Relaxed structures: Ni3Al4 with Cu on 12 of 24 Ni sites

The cell and atoms relaxed within their starting symmetry. The learned potential PET-MAD chose the sites of any additives.

The crystal (Al32Cu12Ni12), relaxed in r2SCAN:
{"group": "Iba2", "cell": {"a": 11.454, "b": 11.469, "c": 11.49}, "sites": [["Al", "4a", 0, 0, 0.0093], ["Al", "4a", 0, 0, 0.2392], ["Al", "4b", 0, 0.5, 0.2572], ["Al", "4b", 0, 0.5, 0.4915], ["Al", "8c", 0.0045, 0.2494, 0.7495], ["Al", "8c", 0.0085, 0.2459, 0.0025], ["Al", "8c", 0.2416, 0.2478, 0.0019], ["Al", "8c", 0.2441, 0.0052, 0.0046], ["Al", "8c", 0.2445, 0.2588, 0.75], ["Al", "8c", 0.2479, 0.0085, 0.2476], ["Cu", "8c", 0.1215, 0.1251, 0.3785], ["Cu", "8c", 0.1251, 0.3792, 0.1277], ["Cu", "8c", 0.1294, 0.3716, 0.3749], ["Ni", "8c", 0.1196, 0.3761, 0.6202], ["Ni", "8c", 0.125, 0.1206, 0.8702], ["Ni", "8c", 0.1299, 0.1295, 0.6241]]}
